Relaxed point defects in KScTe2 (R-3m)

Each is one defect in a periodic cell, named by the atoms that it adds and removes. Nearby atoms may have rearranged, and its site needn't be the most stable one. Unless it was free, the lattice is the bulk crystal's, which may come from another functional.

Sc in place of one Te atom (K12Sc13Te23, charge +1, atomic moments summing to 1.6 μB), relaxed in r2SCAN+rVV10:
48
Lattice="-8.5554 2.4697 -8.0633 -2.1389 -8.6441 -8.0633 -10.6943 1.2349 8.0633" pbc="T T T"
K -10.695 -6.176 -16.095
Te -12.734 -4.989 -13.52
Sc -10.686 -3.256 -12.154
Sc -10.692 -6.174 -11.506
Te -6.37 -6.184 -10.415
Te -12.835 -2.424 -10.446
Te -8.54 -2.426 -10.416
K -8.588 -4.96 -8.071
K -12.823 -4.929 -8.069
K -4.252 -4.96 -8.006
K -17.18 -4.913 -8.017
K -10.659 -1.194 -8.012
K -6.422 -1.202 -8.005
Te -13.026 -0.113 -5.768
Te -8.54 -7.417 -5.646
Te -15.011 -3.726 -5.634
Te -10.689 -3.687 -5.644
Te -6.423 -3.709 -5.642
Te -8.548 0.109 -5.456
Te -19.335 -3.756 -5.449
Sc -11.082 1.009 -4.113
Sc -6.027 1.015 -4.086
Sc -14.91 -6.18 -4.019
Sc -10.683 -6.168 -4.045
Sc -6.434 -6.164 -4.01
Sc -17.107 -2.467 -3.97
Sc -12.876 -2.525 -4.023
Sc -8.552 -2.491 -4.006
Sc -4.268 -2.461 -4.015
Sc -15.038 1.224 -4.023
Te -8.578 -4.956 -2.406
Te -12.821 -4.95 -2.393
Te -10.703 -1.296 -2.397
Te -6.377 -1.262 -2.376
Te -14.978 -1.238 -2.38
Te -2.127 -1.227 -2.402
Te -17.112 2.484 -2.395
Te -12.886 2.493 -2.397
K -12.74 0.056 -0.115
K -10.704 -3.777 0.044
K -6.526 -3.77 -0.031
K -8.543 0.003 -0.009
K -4.222 0.009 0.054
Te -12.8 -2.274 2.286
Te -14.787 1.169 2.289
Te -8.595 -2.49 2.429
Te -10.651 1.261 2.406
Sc -10.67 -1.178 4.043

Sc in place of one Te atom (K12Sc13Te23, charge +3), loosely relaxed in r2SCAN+rVV10:
48
Lattice="-8.5554 2.4697 -8.0633 -2.1389 -8.6441 -8.0633 -10.6943 1.2349 8.0633" pbc="T T T"
Sc -10.34 -3.04 -12.159
Sc -11.663 -5.602 -11.837
Te -12.669 -2.691 -10.555
Te -6.394 -6.215 -10.371
Te -8.406 -2.338 -10.302
K -15.033 -1.403 -8.166
K -17.095 -4.955 -8.04
K -8.488 -4.915 -7.993
K -10.646 -1.201 -7.994
K -8.547 2.431 -8.041
K -12.892 -4.842 -7.872
K -6.376 -1.113 -7.933
Te -4.425 -7.288 -5.96
Te -13.08 -0.213 -5.804
Te -8.571 -7.443 -5.681
Te -15.086 -3.757 -5.577
Te -10.667 -3.68 -5.63
Te -6.397 -3.624 -5.627
Te -19.441 -3.811 -5.29
Te -8.581 0.221 -5.291
Sc -6.435 -6.143 -4.164
Sc -11.124 0.626 -4.095
Sc -15.012 1.216 -4.075
Sc -10.663 -6.174 -4.043
Sc -12.923 -2.62 -4.006
Sc -8.554 -2.536 -3.965
Sc -4.196 -2.515 -4.01
Sc -6.045 1.017 -4.024
Sc -14.887 -6.198 -3.942
Sc -17.082 -2.46 -3.891
Te -12.556 2.514 -2.516
Te -12.803 -4.993 -2.361
Te -8.523 -5.014 -2.433
Te -6.377 -1.306 -2.385
Te -2.1 -1.271 -2.379
Te -14.947 -1.178 -2.388
Te -17.012 2.508 -2.381
Te -10.733 -1.464 -2.287
K -12.764 0.155 -0.122
K -14.912 -3.537 -0.039
K -8.572 -0.127 0.038
K -4.331 -0.123 -0.025
K -10.683 -3.93 0.115
Te -12.743 -2.164 2.259
Te -14.813 1.194 2.401
Te -10.648 1.281 2.415
Te -8.582 -2.539 2.452
Sc -10.581 -1.097 4.069

Sc in place of one Te atom (K12Sc13Te23, charge +5), relaxed in r2SCAN+rVV10:
48
Lattice="-8.5554 2.4697 -8.0633 -2.1389 -8.6441 -8.0633 -10.6943 1.2349 8.0633" pbc="T T T"
Te -8.956 -4.976 -13.107
Sc -11.751 -5.478 -12.029
Sc -10.077 -2.67 -12.019
Te -12.549 -2.844 -10.728
Te -6.381 -6.191 -10.303
Te -8.233 -2.163 -10.142
K -15.093 -1.416 -8.171
K -17.003 -4.961 -8.065
K -8.537 -4.907 -8.012
K -10.645 -1.171 -7.964
K -8.512 2.374 -8.037
K -12.886 -4.769 -7.876
Te -4.607 -7.469 -6.104
Te -13.168 -0.303 -5.828
Te -8.606 -7.49 -5.711
Te -10.677 -3.667 -5.626
Te -6.389 -3.643 -5.65
Te -15.136 -3.747 -5.539
Te -8.63 0.357 -5.142
Sc -6.508 -6.174 -4.272
Sc -4.202 -2.441 -4.085
Sc -11.236 0.42 -4.128
Sc -15.061 1.177 -4.1
Sc -10.656 -6.158 -4.049
Sc -12.951 -2.702 -3.967
Sc -8.576 -2.583 -3.962
Sc -14.896 -6.182 -3.901
Sc -6.05 1.041 -3.883
Sc -17.032 -2.422 -3.781
Te -12.343 2.493 -2.58
Te -8.483 -5.049 -2.456
Te -6.404 -1.377 -2.419
Te -2.114 -1.288 -2.389
Te -16.939 2.535 -2.356
Te -12.791 -5.037 -2.321
Te -10.769 -1.557 -2.268
Te -14.902 -1.161 -2.34
K -4.465 -0.223 -0.105
K -12.745 0.237 -0.115
K -14.856 -3.566 0.017
K -8.625 -0.121 -0.001
K -10.669 -3.987 0.131
K -16.973 0.175 0.23
Te -12.693 -2.051 2.225
Te -14.843 1.274 2.449
Te -10.654 1.351 2.406
Te -8.619 -2.552 2.478
Sc -10.511 -0.94 4.085

Sc in place of one Te atom (K12Sc13Te23, charge -1), relaxed in r2SCAN+rVV10:
48
Lattice="-8.5554 2.4697 -8.0633 -2.1389 -8.6441 -8.0633 -10.6943 1.2349 8.0633" pbc="T T T"
K -10.683 -6.162 -16.086
Te -12.719 -4.971 -13.514
Sc -10.74 -3.221 -12.128
Sc -10.589 -6.092 -11.581
Te -6.384 -6.177 -10.391
Te -12.869 -2.401 -10.405
Te -8.549 -2.429 -10.4
K -12.829 -4.928 -8.078
K -15.079 -1.303 -8.061
K -17.176 -4.908 -8.009
K -8.571 -4.942 -8.045
K -4.258 -4.941 -8
K -10.657 -1.187 -7.994
K -6.417 -1.203 -8.001
Te -8.556 -7.413 -5.651
Te -13.004 -0.099 -5.729
Te -15.004 -3.722 -5.637
Te -10.702 -3.694 -5.649
Te -6.441 -3.708 -5.64
Te -19.316 -3.733 -5.442
Te -8.535 0.126 -5.445
Sc -11.046 1.035 -4.107
Sc -14.937 -6.174 -4.021
Sc -10.684 -6.163 -4.022
Sc -6.425 -6.167 -4.004
Sc -17.119 -2.468 -3.98
Sc -12.877 -2.526 -4.011
Sc -8.561 -2.469 -3.996
Sc -4.259 -2.451 -4.007
Sc -6.037 0.96 -4.047
Sc -15.04 1.234 -4.015
Te -12.829 -4.946 -2.373
Te -8.576 -4.947 -2.384
Te -10.707 -1.284 -2.384
Te -14.984 -1.236 -2.37
Te -2.116 -1.216 -2.383
Te -17.116 2.486 -2.375
Te -12.882 2.5 -2.388
Te -6.379 -1.301 -2.33
K -12.75 0.065 -0.112
K -8.552 0.011 -0.019
K -10.703 -3.764 0.054
K -4.225 0.012 0.068
Te -12.802 -2.265 2.264
Te -14.794 1.176 2.271
Te -8.586 -2.478 2.422
Te -10.657 1.268 2.398
Sc -10.677 -1.191 4.036

Sc in place of one Te atom (K12Sc13Te23, charge +2, atomic moments summing to 1.8 μB), loosely relaxed in r2SCAN+rVV10:
48
Lattice="-8.5554 2.4697 -8.0633 -2.1389 -8.6441 -8.0633 -10.6943 1.2349 8.0633" pbc="T T T"
Te -12.747 -4.984 -13.528
Sc -10.676 -3.204 -12.152
Sc -10.698 -6.176 -11.761
Te -6.372 -6.186 -10.405
Te -12.832 -2.43 -10.435
Te -8.544 -2.428 -10.404
K -4.247 -4.952 -8.006
K -17.173 -4.924 -8.021
K -12.87 -4.9 -8.039
K -8.545 -4.936 -8.039
K -10.662 -1.182 -8.005
K -6.414 -1.201 -8.006
K -8.555 2.468 -8.047
Te -13.044 -0.124 -5.768
Te -10.69 -3.691 -5.651
Te -8.542 -7.415 -5.649
Te -15.023 -3.726 -5.621
Te -6.413 -3.701 -5.628
Te -8.55 0.095 -5.462
Te -19.327 -3.751 -5.442
Sc -11.133 0.98 -4.117
Sc -5.976 0.998 -4.086
Sc -14.893 -6.18 -4.01
Sc -10.687 -6.17 -4.047
Sc -6.453 -6.151 -3.999
Sc -12.883 -2.54 -4.02
Sc -8.554 -2.514 -3.997
Sc -4.264 -2.458 -4.004
Sc -15.056 1.224 -4.019
Sc -17.088 -2.456 -3.944
Te -8.588 -4.96 -2.398
Te -12.819 -4.95 -2.388
Te -10.7 -1.289 -2.397
Te -6.383 -1.254 -2.368
Te -14.972 -1.237 -2.372
Te -2.122 -1.225 -2.398
Te -17.11 2.487 -2.388
Te -12.88 2.491 -2.399
K -12.741 0.055 -0.119
K -10.71 -3.768 0.042
K -6.535 -3.774 -0.032
K -8.54 -0.055 0.024
K -4.212 0.001 0.061
Te -12.8 -2.257 2.292
Te -14.777 1.16 2.292
Te -8.599 -2.503 2.442
Te -10.647 1.262 2.396
Sc -10.659 -1.164 4.054

Sc in place of one Te atom (K12Sc13Te23, charge +4, atomic moments summing to 0.7 μB), loosely relaxed in r2SCAN+rVV10:
48
Lattice="-8.5554 2.4697 -8.0633 -2.1389 -8.6441 -8.0633 -10.6943 1.2349 8.0633" pbc="T T T"
Te -8.85 -5.013 -13.219
Sc -10.208 -2.852 -12.087
Sc -11.663 -5.503 -11.902
Te -12.605 -2.769 -10.62
Te -6.385 -6.208 -10.343
Te -8.33 -2.246 -10.222
K -15.055 -1.428 -8.171
K -17.039 -4.953 -8.046
K -8.491 -4.903 -7.983
K -10.653 -1.181 -7.977
K -8.53 2.43 -8.032
K -12.896 -4.82 -7.853
Te -4.545 -7.47 -5.995
Te -13.135 -0.248 -5.813
Te -8.602 -7.471 -5.68
Te -10.674 -3.674 -5.63
Te -6.378 -3.641 -5.621
Te -15.106 -3.747 -5.547
Te -8.58 0.258 -5.251
Sc -6.481 -6.173 -4.199
Sc -11.175 0.642 -4.205
Sc -15.046 1.19 -4.067
Sc -10.663 -6.158 -4.038
Sc -12.926 -2.63 -3.985
Sc -8.571 -2.546 -3.975
Sc -4.195 -2.465 -4.033
Sc -6.048 1.022 -3.959
Sc -14.884 -6.184 -3.918
Sc -17.055 -2.44 -3.829
Te -12.474 2.507 -2.518
Te -8.516 -5.018 -2.44
Te -6.398 -1.344 -2.397
Te -2.103 -1.266 -2.372
Te -16.976 2.528 -2.355
Te -12.795 -4.991 -2.343
Te -10.751 -1.417 -2.342
Te -14.929 -1.182 -2.346
K -4.42 -0.168 -0.075
K -12.755 0.177 -0.12
K -14.894 -3.598 0.014
K -8.608 -0.14 0.028
K -10.671 -3.903 0.098
K -17.023 0.144 0.187
Te -12.713 -2.117 2.255
Te -14.82 1.229 2.426
Te -10.647 1.307 2.424
Te -8.598 -2.547 2.474
Sc -10.542 -1.021 4.094

Sc in place of one K atom (K11Sc13Te24, charge +2), relaxed in r2SCAN+rVV10:
48
Lattice="-8.5554 2.4697 -8.0633 -2.1389 -8.6441 -8.0633 -10.6943 1.2349 8.0633" pbc="T T T"
Sc -10.687 -3.712 -12.213
Te -10.696 -6.173 -10.606
Te -12.83 -2.529 -10.558
Te -6.492 -6.148 -10.53
Te -8.567 -2.551 -10.53
K -12.807 -4.988 -8.063
K -8.615 -4.974 -8.055
K -16.962 -4.95 -8.058
K -4.325 -4.863 -8.064
K -10.76 -1.373 -8.069
K -6.374 -1.313 -8.064
K -14.972 -1.238 -8.065
Te -4.153 -7.491 -5.956
Te -19.373 -3.777 -5.964
Te -8.563 0.139 -5.949
Te -6.433 -3.714 -5.671
Te -8.624 -7.425 -5.57
Te -10.745 -3.757 -5.568
Te -14.92 -3.737 -5.57
Te -12.866 -0.019 -5.65
Sc -10.664 1.252 -4.162
Sc -6.454 -6.163 -4.07
Sc -8.565 -2.502 -4.075
Sc -6.422 1.241 -4.149
Sc -4.323 -2.497 -4.024
Sc -17.069 -2.447 -4.043
Sc -12.826 -2.43 -3.993
Sc -14.937 1.222 -3.995
Sc -14.971 -6.184 -3.917
Sc -10.723 -6.193 -3.905
Te -10.647 -1.183 -2.496
Te -6.467 -1.206 -2.493
Te -12.765 2.484 -2.496
Te -8.524 -4.92 -2.418
Te -14.959 -1.227 -2.395
Te -12.827 -5.089 -2.109
Te -2.016 -1.166 -2.101
Te -17.234 2.544 -2.115
K -10.629 -3.568 0.004
K -12.778 0.033 -0.01
K -8.583 0.046 -0.002
K -4.429 0.009 -0.007
Te -12.824 -2.393 2.462
Te -8.558 -2.414 2.489
Te -14.9 1.205 2.466
Te -10.694 1.231 2.542
Sc -10.703 -1.234 4.142
Sc -10.692 1.236 8.048

Sc in place of one K atom (K11Sc13Te24, charge +1, atomic moments summing to 0.7 μB), relaxed in r2SCAN+rVV10:
48
Lattice="-8.5554 2.4697 -8.0633 -2.1389 -8.6441 -8.0633 -10.6943 1.2349 8.0633" pbc="T T T"
Sc -10.685 -3.714 -12.212
Te -10.696 -6.172 -10.584
Te -6.479 -6.153 -10.518
Te -12.826 -2.513 -10.538
Te -8.57 -2.536 -10.508
K -12.811 -4.981 -8.064
K -8.598 -4.967 -8.051
K -17.002 -4.941 -8.063
K -4.31 -4.883 -8.063
K -10.755 -1.346 -8.062
K -6.386 -1.293 -8.065
Te -4.2 -7.462 -5.878
Te -19.333 -3.749 -5.889
Te -8.565 0.119 -5.899
Te -6.414 -3.706 -5.664
Te -8.612 -7.425 -5.588
Te -14.929 -3.74 -5.585
Te -10.737 -3.75 -5.578
Te -12.878 -0.018 -5.637
Sc -6.417 -6.178 -4.084
Sc -17.105 -2.463 -4.066
Sc -8.555 -2.496 -4.073
Sc -6.42 1.249 -4.136
Sc -10.675 1.257 -4.147
Sc -4.285 -2.479 -4.002
Sc -12.836 -2.441 -3.995
Sc -14.975 1.236 -3.981
Sc -14.971 -6.192 -3.93
Sc -10.714 -6.199 -3.92
Te -10.655 -1.192 -2.488
Te -6.461 -1.204 -2.481
Te -12.778 2.481 -2.479
Te -8.513 -4.923 -2.431
Te -14.976 -1.236 -2.402
Te -12.825 -5.066 -2.164
Te -2.055 -1.193 -2.174
Te -17.188 2.519 -2.189
K -6.417 -3.706 -0.001
K -10.634 -3.597 -0.004
K -12.794 0.025 -0.015
K -8.579 0.039 -0.001
K -4.388 0.001 -0.004
Te -12.82 -2.408 2.441
Te -8.564 -2.429 2.471
Te -14.911 1.212 2.451
Te -10.694 1.229 2.519
Sc -10.705 -1.229 4.146
Sc -10.692 1.234 8.052

Te in place of one Sc atom (K23Sc22Te47, charge +1), relaxed in r2SCAN+rVV10:
92
Lattice="-12.8332 2.4697 -8.0633 -10.6943 -11.1138 0 -12.8332 4.9395 8.0633" pbc="T T T"
K -23.527 -8.627 -8.042
Te -23.525 -3.706 -5.655
Te -19.248 -3.706 -5.653
Te -12.836 -0.002 -5.652
Te -25.667 -7.41 -5.647
Te -21.385 -7.41 -5.648
Te -14.966 -3.706 -5.646
Te -17.113 -0.003 -5.647
Sc -17.12 -9.87 -4.039
Sc -27.792 -6.177 -4.03
Sc -23.523 -6.178 -4.034
Sc -19.245 -6.171 -4.035
Sc -14.974 -6.16 -4.019
Sc -25.662 -2.483 -4.046
Sc -21.383 -2.484 -4.042
Sc -17.109 -2.475 -4.033
Sc -12.836 -2.467 -4.027
Sc -19.241 1.223 -4.024
Sc -14.968 1.229 -4.029
Sc -10.698 1.233 -4.033
Te -19.249 -8.642 -2.419
Te -14.982 -8.644 -2.394
Te -29.939 -4.924 -2.397
Te -25.667 -4.938 -2.416
Te -21.388 -4.939 -2.418
Te -17.111 -4.938 -2.412
Te -12.834 -4.938 -2.408
Te -27.796 -1.244 -2.398
Te -23.53 -1.243 -2.41
Te -19.258 -1.243 -2.422
Te -14.975 -1.24 -2.412
Te -10.693 -1.237 -2.413
Te -6.419 -1.231 -2.407
Te -21.384 2.465 -2.412
Te -17.111 2.471 -2.414
Te -12.83 2.467 -2.411
K -21.377 -7.4 -0.019
K -17.112 -7.4 -0.006
K -12.828 -7.41 0
K -8.554 -7.407 0.005
K -32.055 -3.687 0.049
K -27.801 -3.711 0.017
K -23.533 -3.681 -0.03
K -19.256 -3.707 -0.015
K -14.974 -3.71 -0.005
K -10.696 -3.711 -0.006
K -6.412 -3.716 -0.003
K -29.941 0.003 0.019
K -25.665 -0.02 0.034
K -21.393 0.007 -0.011
K -17.141 -0.014 -0.044
K -12.839 -0.014 -0.017
K -8.534 -0.007 -0.034
K -4.301 0.01 0.035
K -27.82 3.696 0.022
K -23.519 3.706 0.018
K -19.249 3.706 0.005
K -14.984 3.71 -0.014
Te -19.244 -6.167 2.416
Te -14.971 -6.179 2.412
Te -23.53 -6.124 2.419
Te -29.927 -2.465 2.423
Te -25.663 -2.462 2.414
Te -21.399 -2.46 2.401
Te -17.126 -2.462 2.402
Te -12.833 -2.477 2.408
Te -8.543 -2.473 2.393
Te -23.529 1.234 2.416
Te -19.254 1.22 2.399
Te -15.018 1.207 2.418
Te -10.649 1.206 2.416
Te -6.419 1.233 2.412
Te -21.389 4.936 2.416
Te -17.114 4.942 2.417
Sc -25.705 -4.87 4.038
Sc -21.355 -4.872 4.035
Sc -17.099 -4.941 4.022
Sc -15.007 -1.301 4.03
Sc -10.652 -1.307 4.026
Sc -23.532 -1.219 4.049
Sc -19.262 -1.232 4.043
Sc -21.404 2.47 4.031
Sc -17.185 2.47 4.032
Te -12.831 2.468 4.029
Sc -8.486 2.471 4.039
Te -12.831 -0.052 5.643
Te -15.016 3.728 5.648
Te -10.656 3.735 5.648
Te -23.525 -3.697 5.655
Te -19.236 -3.714 5.663
Te -21.389 0.002 5.652
Te -17.117 -0.009 5.65

One K vacancy (K22Sc23Te46, charge -1), relaxed in r2SCAN+rVV10:
91
Lattice="-12.8332 2.4697 -8.0633 -10.6943 -11.1138 0 -12.8332 4.9395 8.0633" pbc="T T T"
Te -19.268 -3.715 -5.664
Te -14.975 -3.684 -5.665
Te -25.642 -7.429 -5.616
Te -21.43 -7.438 -5.63
Te -23.527 -3.711 -5.647
Te -17.118 0.004 -5.641
Te -12.84 0.031 -5.616
Sc -14.976 -6.168 -4.051
Sc -27.785 -6.189 -4.029
Sc -23.53 -6.193 -4.022
Sc -19.285 -6.199 -4.048
Sc -25.662 -2.476 -4.029
Sc -21.393 -2.477 -4.032
Sc -17.119 -2.476 -4.038
Sc -12.833 -2.444 -4.03
Sc -19.256 1.243 -4.027
Sc -14.966 1.238 -4.016
Sc -10.714 1.237 -4.017
Sc -6.417 1.236 -4.031
Te -19.243 -8.649 -2.401
Te -14.965 -8.637 -2.431
Te -12.835 -4.953 -2.415
Te -29.956 -4.935 -2.41
Te -25.667 -4.93 -2.395
Te -21.387 -4.934 -2.4
Te -17.121 -4.949 -2.428
Te -27.801 -1.231 -2.414
Te -23.526 -1.229 -2.409
Te -19.257 -1.235 -2.41
Te -14.989 -1.247 -2.396
Te -10.687 -1.245 -2.386
Te -6.398 -1.227 -2.396
Te -21.404 2.482 -2.405
Te -17.127 2.469 -2.39
Te -12.839 2.468 -2.371
K -12.775 -7.512 -0.001
K -8.607 -7.515 -0.005
K -21.375 -7.41 -0.002
K -17.09 -7.419 -0.01
K -32.196 -3.711 -0.002
K -27.828 -3.703 -0.001
K -23.522 -3.693 0
K -19.238 -3.703 -0.005
K -14.972 -3.727 -0.007
K -10.696 -3.726 -0.001
K -6.411 -3.706 0.003
K -29.949 0.003 -0.003
K -25.664 0.022 0.002
K -21.39 0.023 0.008
K -17.123 0.001 0.006
K -12.839 -0.01 0
K -8.533 -0.001 0.001
K -4.165 0.008 0.003
K -19.271 3.716 0.011
K -14.986 3.708 0.003
K -27.754 3.812 0.006
K -23.587 3.809 0.004
Te -23.523 -6.171 2.372
Te -19.235 -6.171 2.392
Te -14.957 -6.185 2.406
Te -29.963 -2.476 2.396
Te -25.674 -2.459 2.388
Te -21.372 -2.456 2.397
Te -17.104 -2.468 2.411
Te -12.835 -2.474 2.409
Te -8.559 -2.471 2.415
Te -23.527 1.25 2.417
Te -19.24 1.247 2.429
Te -14.973 1.232 2.401
Te -10.694 1.227 2.395
Te -6.406 1.233 2.411
Te -21.396 4.933 2.432
Te -17.118 4.946 2.402
Sc -25.648 -4.941 4.018
Sc -21.397 -4.941 4.018
Sc -17.105 -4.946 4.028
Sc -23.529 -1.259 4.031
Sc -19.242 -1.227 4.039
Sc -14.968 -1.226 4.032
Sc -10.699 -1.227 4.03
Sc -17.075 2.496 4.048
Sc -12.831 2.491 4.024
Sc -8.576 2.486 4.03
Sc -21.386 2.465 4.052
Te -23.522 -3.734 5.618
Te -19.243 -3.706 5.642
Te -12.834 0.008 5.648
Te -14.932 3.735 5.63
Te -10.719 3.725 5.618
Te -21.386 -0.019 5.666
Te -17.093 0.012 5.663
